Relaxed structures from a DFT study of a Mo vacancy near the interface of h-BN on monolayer MoS2

They can include metastable forms and reference structures, such as a clean host or a free molecule. Learned potentials proposed many of the starting structures, and made any amorphous part.

A periodic cell (B126Mo25N126S52, charge +4), relaxed in r2SCAN+rVV10:
329
Lattice="11.4384 0 0 0 19.8119 0 0 0 16.3476" pbc="T T T"
S 1.411 0.435 1.511
S 9.764 1.191 1.495
S 6.68 1.963 1.491
S 3.611 2.72 1.489
S 0.535 3.406 1.479
S 8.884 4.238 1.483
S 5.819 5.033 1.488
S 2.748 5.798 1.454
S 11.106 6.424 1.484
S 8.048 7.33 1.518
S 4.965 8.098 1.494
S 4.032 11.162 1.543
S 6.221 13.44 1.547
S 0.078 14.947 1.542
S 8.431 15.714 1.533
S 5.351 16.468 1.532
S 2.279 17.221 1.532
S 10.644 17.982 1.52
S 7.559 18.744 1.51
S 4.48 19.497 1.512
S 10.113 9.639 1.584
S 7.058 10.412 1.559
S 0.927 11.894 1.587
S 9.297 12.661 1.564
S 3.139 14.189 1.562
S 1.539 8.791 2.061
Mo 10.202 2.966 3.046
Mo 7.118 3.745 3.037
Mo 4.041 4.511 3.033
Mo 0.939 5.218 2.968
Mo 8.004 0.709 3.058
Mo 4.924 1.467 3.057
Mo 1.866 2.213 3.064
Mo 9.337 5.985 3.078
Mo 6.272 6.808 3.058
Mo 3.304 7.49 3.061
Mo 8.416 9.148 3.06
Mo 5.306 9.858 3.108
Mo 2.335 10.767 3.132
Mo 7.526 12.184 3.115
Mo 4.474 12.931 3.12
Mo 1.374 13.683 3.125
Mo 9.753 14.467 3.098
Mo 6.671 15.215 3.099
Mo 3.598 15.97 3.1
Mo 0.517 16.727 3.092
Mo 8.879 17.494 3.078
Mo 5.803 18.248 3.078
Mo 2.725 19 3.08
Mo 11.086 19.759 3.07
Mo 10.567 11.423 3.188
S 1.576 8.722 4.161
S 1.406 0.457 4.631
S 9.761 1.214 4.62
S 6.683 1.98 4.608
S 3.62 2.744 4.614
S 0.518 3.5 4.598
S 8.862 4.213 4.604
S 5.81 5.015 4.596
S 2.712 5.77 4.584
S 11.032 6.498 4.56
S 8.039 7.32 4.612
S 10.637 18.004 4.64
S 7.563 18.766 4.632
S 4.487 19.52 4.631
S 4.956 8.052 4.656
S 10.133 9.723 4.672
S 7.09 10.379 4.652
S 4.055 11.155 4.705
S 0.955 11.913 4.716
S 9.265 12.74 4.68
S 6.225 13.457 4.676
S 3.148 14.21 4.668
S 0.064 14.974 4.667
S 8.433 15.739 4.651
S 5.358 16.492 4.653
S 2.276 17.242 4.65
N 8.79 0.203 7.949
B 2.526 0.676 7.942
B 0.076 1.148 7.942
N 3.888 1.147 7.944
B 9.063 1.619 7.944
B 6.612 2.09 7.935
B 4.16 2.563 7.948
N 7.974 2.562 7.938
N 5.522 3.034 7.933
B 5.795 4.449 7.936
N 7.157 4.921 7.937
N 4.705 5.393 7.945
B 7.43 6.336 7.942
B 4.978 6.807 7.936
N 6.34 7.28 7.923
N 3.887 7.751 7.936
N 1.437 8.223 7.924
B 6.612 8.695 7.931
B 4.16 9.167 7.936
N 7.974 9.167 7.944
B 1.708 9.64 7.942
N 5.522 9.639 7.93
N 3.071 10.111 7.939
B 0.892 18.601 7.936
N 2.255 19.072 7.941
N 11.241 19.544 7.927
B 4.977 0.203 7.961
N 6.339 0.675 7.952
N 1.437 1.62 7.951
N 10.425 2.092 7.955
B 1.71 3.035 7.978
N 3.071 3.507 7.974
B 10.697 3.506 7.981
N 0.621 3.979 8.002
B 8.246 3.977 7.951
N 9.608 4.449 7.98
B 3.343 4.921 7.974
B 0.892 5.393 8.002
N 2.254 5.865 7.991
B 9.88 5.864 7.985
N 11.242 6.336 8
N 8.791 6.807 7.966
B 2.526 7.278 7.953
B 0.073 7.751 7.966
B 9.063 8.222 7.962
N 10.424 8.694 7.971
B 10.695 10.11 7.963
N 0.619 10.582 7.958
B 8.245 10.582 7.966
B 5.795 11.055 7.975
N 9.607 11.054 7.97
B 3.344 11.527 7.976
N 7.156 11.527 7.99
B 0.891 11.998 7.974
N 4.705 11.998 8.002
N 2.254 12.469 7.981
B 9.879 12.47 7.996
B 7.428 12.942 8.039
N 11.24 12.941 7.984
B 4.978 13.413 8.048
N 8.789 13.413 8.036
B 2.527 13.885 8.007
B 0.074 14.357 7.992
N 3.889 14.355 8.049
N 1.437 14.827 7.99
B 9.061 14.829 8.041
N 10.423 15.299 8.005
B 4.161 15.771 8.05
B 1.71 16.242 7.982
N 3.071 16.713 8.007
B 10.696 16.714 7.979
N 0.619 17.185 7.953
B 8.244 17.186 8.028
B 5.794 17.657 8.037
N 9.605 17.657 7.983
B 3.344 18.128 7.981
N 7.155 18.128 8.023
N 4.705 18.6 7.998
B 9.879 19.072 7.95
B 7.428 19.543 7.973
N 6.339 13.884 8.078
B 6.611 15.3 8.083
N 7.972 15.771 8.07
N 5.522 16.242 8.078
N 5.082 0.078 11.241
B 8.895 0.078 11.242
N 2.631 0.549 11.238
B 6.443 0.55 11.238
N 0.179 1.021 11.235
B 3.992 1.021 11.235
B 1.541 1.493 11.233
N 9.167 1.493 11.233
N 6.716 1.965 11.23
B 10.529 1.965 11.231
N 4.265 2.437 11.229
B 8.077 2.437 11.229
N 1.813 2.908 11.227
B 5.626 2.908 11.228
B 3.175 3.38 11.227
N 10.801 3.38 11.226
B 0.724 3.852 11.227
N 8.35 3.852 11.227
N 5.899 4.324 11.228
B 9.711 4.323 11.228
N 3.448 4.795 11.228
B 7.26 4.795 11.229
N 0.997 5.267 11.229
B 4.809 5.267 11.231
B 2.358 5.739 11.232
N 9.984 5.739 11.232
N 7.533 6.21 11.236
B 11.346 6.211 11.235
N 5.082 6.682 11.239
B 8.894 6.682 11.239
N 2.631 7.154 11.241
B 6.444 7.154 11.244
N 0.18 7.626 11.245
B 3.992 7.626 11.247
B 2.358 18.946 11.248
N 9.984 18.947 11.249
N 7.533 19.419 11.244
B 11.346 19.418 11.245
B 1.541 8.098 11.25
N 9.167 8.097 11.251
N 6.716 8.569 11.256
B 10.528 8.569 11.255
N 4.265 9.041 11.261
B 8.078 9.041 11.261
N 1.813 9.513 11.265
B 5.627 9.513 11.265
B 3.175 9.984 11.269
N 10.801 9.984 11.269
B 0.724 10.456 11.272
N 8.35 10.456 11.273
N 5.898 10.927 11.276
B 9.711 10.928 11.275
N 3.447 11.399 11.279
B 7.26 11.399 11.278
N 0.996 11.871 11.282
B 4.809 11.871 11.28
B 2.358 12.343 11.282
N 9.983 12.343 11.282
N 7.532 12.814 11.283
B 11.345 12.814 11.283
N 5.081 13.286 11.283
B 8.894 13.286 11.282
N 2.63 13.758 11.283
B 6.443 13.758 11.281
N 0.179 14.229 11.282
B 3.992 14.229 11.28
B 1.541 14.701 11.279
N 9.167 14.701 11.279
N 6.715 15.173 11.276
B 10.528 15.173 11.277
N 4.264 15.644 11.273
B 8.077 15.644 11.273
N 1.813 16.116 11.271
B 5.626 16.116 11.269
B 3.175 16.587 11.267
N 10.801 16.588 11.268
B 0.724 17.059 11.264
N 8.35 17.06 11.263
N 5.899 17.532 11.259
B 9.711 17.531 11.26
N 3.447 18.003 11.255
B 7.26 18.003 11.255
N 0.997 18.475 11.252
B 4.809 18.475 11.251
N 0.618 3.98 14.446
B 0.89 5.395 14.449
B 4.975 0.205 14.515
N 8.787 0.206 14.528
B 2.524 0.678 14.534
N 6.337 0.677 14.517
N 3.886 1.149 14.524
B 0.073 1.15 14.529
N 1.435 1.622 14.517
B 9.061 1.621 14.518
B 6.609 2.092 14.522
N 10.423 2.094 14.504
B 4.158 2.564 14.509
N 7.971 2.564 14.515
B 1.707 3.037 14.477
N 5.52 3.036 14.52
N 3.069 3.509 14.478
B 10.695 3.508 14.468
B 8.244 3.979 14.498
B 5.792 4.451 14.517
N 9.606 4.451 14.464
B 3.341 4.923 14.477
N 7.154 4.922 14.516
N 4.702 5.394 14.511
N 2.251 5.867 14.462
B 9.877 5.866 14.473
B 7.427 6.337 14.53
N 11.239 6.339 14.46
B 4.975 6.808 14.543
N 8.789 6.809 14.511
B 2.524 7.28 14.529
B 0.071 7.752 14.527
B 9.06 8.223 14.549
B 7.426 12.943 14.531
B 4.976 13.415 14.522
N 8.787 13.415 14.54
N 6.337 13.886 14.49
N 3.887 14.357 14.517
B 9.059 14.83 14.52
B 6.609 15.301 14.467
B 4.159 15.772 14.494
N 7.97 15.772 14.474
N 5.52 16.243 14.456
N 3.07 16.715 14.522
B 8.242 17.187 14.492
B 5.792 17.658 14.473
N 9.604 17.659 14.531
B 3.342 18.13 14.524
N 7.153 18.13 14.478
N 4.703 18.601 14.497
B 9.877 19.074 14.543
B 7.426 19.545 14.509
N 6.337 7.28 14.566
N 3.885 7.752 14.561
N 1.434 8.223 14.578
B 6.61 8.695 14.586
N 10.422 8.695 14.552
B 4.158 9.167 14.592
N 7.971 9.167 14.586
B 1.706 9.64 14.598
N 5.52 9.64 14.605
N 3.068 10.111 14.612
B 10.693 10.111 14.586
N 0.617 10.582 14.605
B 8.243 10.583 14.584
B 5.793 11.056 14.582
N 9.605 11.055 14.588
B 3.341 11.528 14.594
N 7.154 11.528 14.571
B 0.889 11.999 14.603
N 4.703 11.999 14.57
N 2.252 12.47 14.6
B 9.877 12.471 14.576
N 11.239 12.942 14.594
B 2.525 13.887 14.563
B 0.073 14.358 14.575
N 1.435 14.829 14.57
N 10.421 15.301 14.551
B 1.708 16.244 14.556
B 10.694 16.716 14.553
N 0.618 17.187 14.57
B 0.89 18.603 14.565
N 2.252 19.074 14.553
N 11.239 19.547 14.562

A periodic cell (B126Mo25N126S52, charge +4), relaxed in r2SCAN+rVV10:
329
Lattice="11.4384 0 0 0 19.8119 0 0 0 16.3476" pbc="T T T"
S 4.613 0.384 1.524
S 1.534 1.143 1.522
S 9.882 1.895 1.519
S 6.797 2.664 1.522
S 3.725 3.446 1.522
S 0.635 4.181 1.522
S 8.978 4.916 1.517
S 5.909 5.722 1.521
S 2.814 6.518 1.533
S 11.155 7.193 1.525
S 8.147 7.995 1.524
S 5.074 8.769 1.525
S 2.017 9.563 1.55
S 7.277 11.056 1.519
S 4.218 11.826 1.525
S 1.108 12.549 1.536
S 9.47 13.331 1.524
S 6.397 14.106 1.522
S 3.303 14.861 1.523
S 0.233 15.616 1.522
S 8.592 16.383 1.524
S 5.505 17.147 1.524
S 2.423 17.906 1.523
S 10.78 18.665 1.523
S 7.695 19.43 1.523
S 10.371 10.247 1.58
Mo 11.211 0.634 3.077
Mo 8.125 1.396 3.078
Mo 5.041 2.166 3.079
Mo 1.971 2.923 3.076
Mo 10.314 3.668 3.077
Mo 7.219 4.441 3.079
Mo 4.147 5.231 3.08
Mo 1.038 5.97 3.077
Mo 9.445 6.68 3.073
Mo 6.382 7.489 3.082
Mo 3.301 8.309 3.082
Mo 8.587 9.791 3.079
Mo 5.522 10.542 3.083
Mo 2.474 11.302 3.091
Mo 10.768 12.052 3.086
Mo 7.714 12.829 3.081
Mo 4.638 13.605 3.08
Mo 1.546 14.341 3.082
Mo 9.916 15.114 3.08
Mo 6.833 15.879 3.079
Mo 3.743 16.638 3.079
Mo 0.665 17.396 3.078
Mo 9.022 18.162 3.078
Mo 5.937 18.926 3.078
Mo 2.855 19.686 3.078
S 4.613 0.384 4.633
S 1.534 1.144 4.633
S 9.883 1.894 4.636
S 6.796 2.662 4.636
S 3.723 3.445 4.635
S 0.636 4.181 4.631
S 8.983 4.921 4.637
S 5.91 5.72 4.64
S 2.813 6.517 4.626
S 11.173 7.222 4.599
S 8.153 7.995 4.631
S 5.075 8.769 4.641
S 2.042 9.582 4.644
S 10.37 10.252 4.587
S 7.279 11.055 4.644
S 4.227 11.832 4.643
S 1.108 12.557 4.638
S 9.467 13.338 4.641
S 6.397 14.108 4.638
S 3.304 14.864 4.637
S 0.232 15.62 4.638
S 8.592 16.385 4.635
S 5.504 17.148 4.633
S 2.422 17.907 4.634
S 10.781 18.666 4.633
S 7.695 19.43 4.633
B 5.774 4.24 7.942
N 7.137 4.712 7.928
N 4.685 5.184 7.943
B 7.409 6.127 7.93
B 4.957 6.598 7.939
N 8.771 6.599 7.932
B 2.506 7.07 7.946
N 6.32 7.072 7.935
B 0.056 7.543 7.933
N 3.869 7.543 7.942
N 1.417 8.014 7.932
B 9.043 8.015 7.942
N 10.405 8.486 7.931
B 1.689 9.428 7.935
B 10.679 9.9 7.931
N 0.601 10.373 7.93
N 9.587 10.845 7.944
B 0.873 11.787 7.942
N 11.221 12.732 7.94
B 0.056 14.148 7.938
N 1.418 14.618 7.933
N 10.404 15.09 7.942
B 1.69 16.034 7.94
B 10.677 16.506 7.945
N 0.601 16.978 7.942
B 2.507 0.468 8.021
N 6.32 0.467 7.958
B 0.056 0.939 8.041
N 3.868 0.939 8.003
B 9.044 1.41 7.998
B 6.592 1.882 7.96
N 10.405 1.882 8.038
B 4.14 2.354 7.996
N 7.955 2.353 7.971
B 1.69 2.825 8.045
N 5.502 2.825 7.961
N 3.051 3.297 8.02
B 10.678 3.296 8.023
N 0.6 3.769 8.036
B 8.226 3.768 7.96
N 9.588 4.239 7.981
B 3.323 4.711 7.981
B 0.873 5.182 7.989
N 2.234 5.655 7.974
B 9.86 5.654 7.954
N 11.222 6.126 7.951
B 6.592 8.486 7.971
B 4.142 8.957 7.966
N 7.954 8.959 7.969
N 5.503 9.43 7.998
N 3.053 9.901 7.958
B 8.224 10.373 7.987
B 5.775 10.845 8.032
B 3.325 11.317 7.987
N 7.137 11.317 8.037
N 4.686 11.788 8.035
N 2.236 12.259 7.963
B 9.859 12.262 7.962
B 7.409 12.732 8.035
B 4.959 13.203 8.033
N 8.77 13.203 8.001
B 2.507 13.675 7.965
N 6.32 13.674 8.045
N 3.869 14.145 7.998
B 9.042 14.619 7.98
B 6.592 15.09 8.009
B 4.141 15.562 7.978
N 7.953 15.561 7.989
N 5.503 16.033 7.986
N 3.052 16.505 7.951
B 8.226 16.977 7.965
B 5.775 17.448 7.964
N 9.588 17.449 7.957
B 3.324 17.921 7.966
N 7.137 17.92 7.956
B 0.873 18.394 7.982
N 4.685 18.392 7.962
N 2.235 18.865 7.993
B 9.861 18.864 7.982
B 7.409 19.336 7.96
N 11.223 19.336 8.01
B 4.957 19.808 7.971
N 8.772 19.807 7.981
N 1.418 1.411 8.058
N 2.578 0.356 11.252
B 6.39 0.356 11.252
N 0.126 0.827 11.251
B 3.939 0.827 11.253
B 1.488 1.298 11.252
N 9.114 1.299 11.252
N 6.663 1.771 11.253
B 10.476 1.771 11.252
N 4.212 2.243 11.253
B 8.024 2.242 11.252
N 1.761 2.715 11.253
B 5.574 2.714 11.253
B 3.123 3.186 11.254
N 10.748 3.186 11.252
B 0.671 3.658 11.253
N 8.297 3.658 11.253
N 5.846 4.13 11.254
B 9.659 4.129 11.253
N 3.395 4.602 11.254
B 7.208 4.601 11.254
N 0.944 5.073 11.253
B 4.756 5.073 11.254
B 2.306 5.545 11.254
N 9.931 5.545 11.255
N 7.48 6.016 11.254
B 11.293 6.017 11.254
N 5.029 6.488 11.254
B 8.841 6.488 11.254
N 2.578 6.96 11.255
B 6.391 6.96 11.254
N 0.127 7.432 11.254
B 3.94 7.432 11.254
B 1.488 7.904 11.255
N 9.114 7.903 11.254
N 6.663 8.375 11.254
B 10.475 8.375 11.254
N 4.212 8.847 11.254
B 8.024 8.847 11.255
N 1.76 9.319 11.256
B 5.573 9.319 11.254
B 3.122 9.79 11.255
N 10.748 9.79 11.255
B 0.671 10.262 11.255
N 8.297 10.262 11.255
N 5.846 10.734 11.254
B 9.658 10.734 11.255
N 3.394 11.205 11.254
B 7.207 11.206 11.255
N 0.943 11.677 11.254
B 4.756 11.677 11.254
B 2.305 12.149 11.254
N 9.931 12.149 11.254
N 7.48 12.621 11.255
B 11.293 12.62 11.254
N 5.028 13.092 11.254
B 8.841 13.093 11.254
N 2.577 13.564 11.253
B 6.39 13.564 11.254
N 0.127 14.036 11.254
B 3.939 14.036 11.254
B 1.488 14.507 11.254
N 9.114 14.508 11.254
N 6.663 14.979 11.253
B 10.476 14.979 11.254
N 4.212 15.451 11.253
B 8.025 15.451 11.254
N 1.761 15.922 11.253
B 5.573 15.923 11.253
B 3.122 16.394 11.253
N 10.748 16.394 11.253
B 0.671 16.865 11.253
N 8.297 16.866 11.253
N 5.846 17.338 11.253
B 9.659 17.337 11.253
N 3.395 17.809 11.252
B 7.207 17.809 11.253
N 0.943 18.281 11.252
B 4.756 18.28 11.252
B 2.305 18.752 11.252
N 9.931 18.752 11.252
N 7.48 19.224 11.252
B 11.292 19.224 11.252
N 5.029 19.696 11.253
B 8.842 19.695 11.252
N 1.388 1.402 14.447
B 2.477 0.46 14.484
N 6.29 0.459 14.546
B 0.027 0.93 14.461
N 3.838 0.931 14.505
B 9.014 1.402 14.503
B 6.562 1.874 14.544
N 10.376 1.874 14.462
B 4.111 2.345 14.512
N 7.925 2.345 14.532
B 1.66 2.817 14.461
N 5.472 2.817 14.547
N 3.021 3.289 14.489
B 10.648 3.288 14.48
N 0.571 3.76 14.47
B 8.197 3.759 14.544
N 9.559 4.231 14.523
B 3.294 4.703 14.529
B 0.844 5.173 14.521
N 2.204 5.646 14.538
B 6.562 8.478 14.535
B 4.112 8.949 14.54
N 7.924 8.95 14.537
N 5.474 9.422 14.509
N 3.023 9.893 14.548
B 8.195 10.365 14.522
B 5.745 10.836 14.477
B 3.295 11.309 14.52
N 7.107 11.308 14.472
N 4.656 11.779 14.473
N 2.205 12.251 14.545
B 9.83 12.254 14.55
B 7.378 12.724 14.476
B 4.928 13.195 14.476
N 8.74 13.195 14.512
B 2.478 13.666 14.543
N 6.29 13.666 14.464
N 3.839 14.137 14.51
B 9.012 14.611 14.531
B 6.562 15.081 14.499
B 4.111 15.553 14.529
N 7.923 15.553 14.521
N 5.473 16.024 14.521
B 8.196 16.969 14.542
B 5.745 17.44 14.543
N 9.558 17.441 14.548
B 3.294 17.913 14.539
N 7.107 17.912 14.549
B 0.843 18.385 14.521
N 4.656 18.384 14.545
N 2.205 18.857 14.511
B 9.831 18.856 14.52
B 7.38 19.327 14.543
N 11.193 19.328 14.492
B 4.928 19.8 14.536
N 8.742 19.799 14.52
B 5.744 4.231 14.565
N 7.107 4.703 14.576
N 4.655 5.175 14.566
B 9.829 5.645 14.553
B 7.379 6.119 14.575
N 11.192 6.117 14.559
B 4.928 6.59 14.568
N 8.742 6.59 14.574
B 2.477 7.062 14.563
N 6.29 7.063 14.57
B 0.027 7.535 14.578
N 3.839 7.534 14.564
N 1.388 8.005 14.578
B 9.014 8.006 14.565
N 10.375 8.478 14.579
B 1.66 9.421 14.574
B 10.649 9.892 14.579
N 0.571 10.364 14.579
N 9.557 10.837 14.565
B 0.843 11.78 14.568
N 11.191 12.723 14.573
B 0.026 14.139 14.574
N 1.388 14.61 14.576
N 10.374 15.082 14.568
B 1.661 16.026 14.567
N 3.022 16.497 14.555
B 10.647 16.498 14.562
N 0.571 16.97 14.563

A periodic cell (B126Mo25N126S52, charge +4), relaxed in r2SCAN+rVV10:
329
Lattice="11.4384 0 0 0 19.8119 0 0 0 16.3476" pbc="T T T"
S 4.471 0.012 1.523
S 1.391 0.772 1.521
S 9.744 1.526 1.52
S 6.661 2.294 1.523
S 3.588 3.067 1.52
S 0.497 3.811 1.521
S 8.852 4.559 1.519
S 5.779 5.348 1.521
S 2.688 6.135 1.53
S 11.047 6.864 1.55
S 8.011 7.63 1.527
S 4.943 8.392 1.522
S 1.893 9.168 1.54
S 7.115 10.689 1.517
S 4.062 11.444 1.525
S 0.951 12.162 1.537
S 9.311 12.966 1.525
S 6.238 13.733 1.521
S 3.148 14.483 1.523
S 0.083 15.241 1.522
S 8.441 16.015 1.523
S 5.353 16.776 1.524
S 2.274 17.535 1.522
S 10.637 18.295 1.523
S 7.552 19.061 1.523
S 10.181 9.903 1.561
Mo 11.07 0.263 3.077
Mo 7.987 1.026 3.078
Mo 4.903 1.792 3.078
Mo 1.833 2.551 3.076
Mo 10.179 3.301 3.078
Mo 7.09 4.072 3.079
Mo 4.016 4.851 3.079
Mo 0.914 5.596 3.077
Mo 9.316 6.323 3.078
Mo 6.248 7.115 3.082
Mo 3.177 7.923 3.081
Mo 8.429 9.431 3.082
Mo 5.369 10.166 3.083
Mo 2.316 10.906 3.088
Mo 10.604 11.677 3.085
Mo 7.553 12.461 3.081
Mo 4.481 13.227 3.08
Mo 1.393 13.961 3.08
Mo 9.762 14.746 3.079
Mo 6.679 15.508 3.078
Mo 3.591 16.264 3.077
Mo 0.518 17.023 3.077
Mo 8.877 17.792 3.077
Mo 5.792 18.554 3.077
Mo 2.712 19.314 3.076
S 4.47 0.012 4.631
S 1.392 0.771 4.631
S 9.745 1.525 4.635
S 6.661 2.292 4.634
S 3.586 3.066 4.635
S 0.498 3.811 4.633
S 8.853 4.559 4.637
S 5.779 5.346 4.64
S 2.687 6.134 4.628
S 11.055 6.88 4.591
S 8.014 7.629 4.634
S 4.942 8.392 4.643
S 1.906 9.179 4.64
S 10.175 9.913 4.612
S 7.116 10.69 4.646
S 4.068 11.45 4.64
S 0.952 12.169 4.632
S 9.309 12.972 4.638
S 6.238 13.736 4.638
S 3.149 14.486 4.635
S 0.083 15.244 4.635
S 8.441 16.017 4.634
S 5.352 16.777 4.631
S 2.274 17.536 4.632
S 10.638 18.296 4.631
S 7.552 19.061 4.632
N 7.156 4.825 7.948
B 7.428 6.24 7.937
B 4.976 6.712 7.948
N 8.791 6.711 7.945
N 6.339 7.184 7.921
B 9.063 8.127 7.939
B 6.611 8.599 7.933
N 10.424 8.598 7.945
B 4.16 9.07 7.945
N 7.973 9.071 7.933
B 1.708 9.542 7.942
N 5.522 9.543 7.946
N 3.071 10.015 7.943
B 10.697 10.013 7.936
N 0.62 10.486 7.934
N 9.607 10.959 7.944
B 0.892 11.901 7.944
N 1.437 14.731 7.949
B 1.71 16.146 7.943
N 0.62 17.09 7.926
B 0.893 18.506 7.939
N 2.254 18.977 7.946
B 4.977 0.109 7.96
N 8.79 0.108 7.957
B 2.526 0.581 7.978
N 6.339 0.58 7.952
B 0.076 1.052 7.992
N 3.888 1.053 7.976
N 1.437 1.524 8.013
B 9.063 1.524 7.974
B 6.611 1.995 7.957
N 10.425 1.996 8.006
B 4.16 2.468 7.992
N 7.974 2.467 7.965
B 1.71 2.939 8.038
N 5.521 2.939 7.969
N 3.07 3.411 8.031
B 10.697 3.41 8.023
N 0.62 3.882 8.05
B 8.246 3.881 7.971
B 5.794 4.354 7.962
N 9.608 4.353 7.999
B 3.343 4.825 8.013
B 0.893 5.296 8.026
N 4.704 5.297 7.973
N 2.253 5.769 8.021
B 9.879 5.768 7.979
N 11.241 6.239 7.989
B 2.525 7.183 7.98
B 0.075 7.656 7.965
N 3.887 7.655 7.951
N 1.436 8.126 7.965
B 8.245 10.486 7.96
B 5.795 10.959 7.988
B 3.345 11.43 7.968
N 7.157 11.43 8.003
N 4.706 11.901 8.006
N 2.255 12.373 7.958
B 9.879 12.375 7.971
B 7.428 12.846 8.034
N 11.241 12.845 7.952
B 4.978 13.316 8.033
N 8.79 13.317 8.018
B 2.527 13.788 7.974
B 0.075 14.261 7.956
N 3.889 14.259 8.015
B 9.062 14.732 8.012
B 6.611 15.203 8.048
N 10.423 15.203 7.971
B 4.161 15.675 8.004
N 7.972 15.675 8.034
N 5.522 16.146 8.029
N 3.072 16.617 7.959
B 10.696 16.619 7.951
B 8.245 17.09 7.994
B 5.794 17.561 7.993
N 9.606 17.562 7.96
B 3.344 18.034 7.954
N 7.155 18.032 7.984
N 4.705 18.504 7.966
B 9.88 18.977 7.954
B 7.428 19.448 7.96
N 11.242 19.45 7.953
N 6.34 13.788 8.061
N 2.621 0.465 11.251
B 6.434 0.465 11.251
N 0.17 0.937 11.251
B 3.983 0.937 11.251
B 1.532 1.408 11.251
N 9.157 1.409 11.252
N 6.706 1.88 11.252
B 10.519 1.88 11.252
N 4.255 2.352 11.252
B 8.068 2.352 11.252
N 1.804 2.824 11.252
B 5.617 2.824 11.252
B 3.166 3.296 11.252
N 10.791 3.296 11.253
B 0.715 3.767 11.253
N 8.34 3.767 11.253
N 5.889 4.239 11.253
B 9.702 4.239 11.254
N 3.438 4.711 11.253
B 7.251 4.711 11.254
N 0.987 5.183 11.254
B 4.8 5.182 11.254
B 2.349 5.654 11.254
N 9.974 5.654 11.256
N 7.523 6.126 11.255
B 11.336 6.126 11.255
N 5.072 6.598 11.255
B 8.885 6.598 11.255
N 2.621 7.07 11.256
B 6.434 7.069 11.255
N 0.17 7.541 11.256
B 3.983 7.542 11.255
B 1.532 8.013 11.256
N 9.157 8.013 11.256
N 6.706 8.485 11.256
B 10.519 8.485 11.256
N 4.255 8.956 11.255
B 8.068 8.957 11.256
N 1.804 9.428 11.256
B 5.617 9.428 11.256
B 3.166 9.9 11.256
N 10.791 9.9 11.256
B 0.715 10.372 11.256
N 8.34 10.371 11.256
N 5.889 10.843 11.256
B 9.702 10.843 11.256
N 3.438 11.315 11.256
B 7.251 11.315 11.256
N 0.987 11.786 11.255
B 4.8 11.787 11.255
B 2.349 12.258 11.255
N 9.974 12.258 11.255
N 7.523 12.73 11.255
B 11.336 12.73 11.255
N 5.072 13.202 11.255
B 8.885 13.202 11.254
N 2.621 13.673 11.254
B 6.434 13.673 11.254
N 0.17 14.145 11.254
B 3.983 14.145 11.254
B 1.532 14.617 11.253
N 9.158 14.617 11.253
N 6.706 15.089 11.252
B 10.519 15.088 11.253
N 4.255 15.56 11.252
B 8.068 15.56 11.252
N 1.804 16.032 11.252
B 5.617 16.032 11.252
B 3.166 16.503 11.252
N 10.792 16.504 11.252
B 0.715 16.975 11.252
N 8.341 16.976 11.252
N 5.889 17.447 11.251
B 9.702 17.447 11.252
N 3.438 17.919 11.251
B 7.251 17.919 11.251
N 0.987 18.39 11.251
B 4.8 18.39 11.251
B 2.349 18.862 11.251
N 9.975 18.862 11.251
N 7.523 19.334 11.251
B 11.336 19.333 11.251
N 5.072 19.806 11.251
B 8.885 19.805 11.251
N 6.337 13.791 14.445
B 4.974 0.112 14.543
N 8.788 0.112 14.544
B 2.524 0.584 14.525
B 0.073 1.056 14.51
N 3.885 1.056 14.528
N 1.435 1.528 14.491
B 9.06 1.527 14.528
B 6.609 1.998 14.546
N 10.423 1.999 14.496
B 4.157 2.47 14.512
N 7.971 2.47 14.538
B 1.707 2.942 14.466
N 5.519 2.942 14.537
N 3.068 3.414 14.474
B 10.694 3.413 14.482
N 0.617 3.885 14.456
B 8.243 3.884 14.534
B 5.791 4.357 14.543
N 9.605 4.356 14.508
B 3.34 4.829 14.494
B 0.89 5.299 14.484
N 4.701 5.3 14.534
N 2.25 5.772 14.489
B 9.875 5.771 14.531
N 11.239 6.242 14.525
B 2.522 7.187 14.532
N 1.433 8.13 14.55
B 5.792 10.962 14.522
B 3.341 11.434 14.541
N 7.153 11.434 14.508
N 4.703 11.905 14.504
B 9.876 12.378 14.54
B 7.425 12.849 14.475
B 4.975 13.32 14.475
N 8.787 13.32 14.491
B 2.524 13.792 14.534
N 3.886 14.262 14.492
B 9.059 14.736 14.495
B 6.609 15.206 14.457
N 10.42 15.207 14.535
B 4.158 15.678 14.501
N 7.97 15.678 14.471
N 5.519 16.149 14.474
N 3.069 16.621 14.544
B 8.242 17.093 14.509
B 5.792 17.564 14.51
N 9.604 17.565 14.543
B 3.341 18.036 14.548
N 7.153 18.036 14.518
N 4.702 18.508 14.538
B 9.877 18.98 14.548
B 7.426 19.451 14.542
N 11.239 19.453 14.549
N 6.336 0.583 14.55
N 7.153 4.828 14.558
B 7.425 6.243 14.57
B 4.973 6.715 14.561
N 8.788 6.714 14.565
N 6.336 7.187 14.587
B 0.073 7.66 14.55
N 3.884 7.659 14.56
B 9.06 8.13 14.573
B 6.608 8.603 14.577
N 10.421 8.602 14.571
B 4.157 9.075 14.565
N 7.971 9.075 14.577
B 1.706 9.546 14.57
N 5.519 9.547 14.564
N 3.068 10.018 14.566
B 10.694 10.017 14.577
N 0.617 10.489 14.579
B 8.242 10.49 14.55
N 9.604 10.962 14.567
B 0.89 11.905 14.568
N 2.252 12.376 14.552
N 11.238 12.849 14.559
B 0.072 14.264 14.552
N 1.434 14.735 14.557
B 1.707 16.15 14.562
B 10.693 16.622 14.553
N 0.617 17.093 14.578
B 0.89 18.509 14.564
N 2.252 18.981 14.556
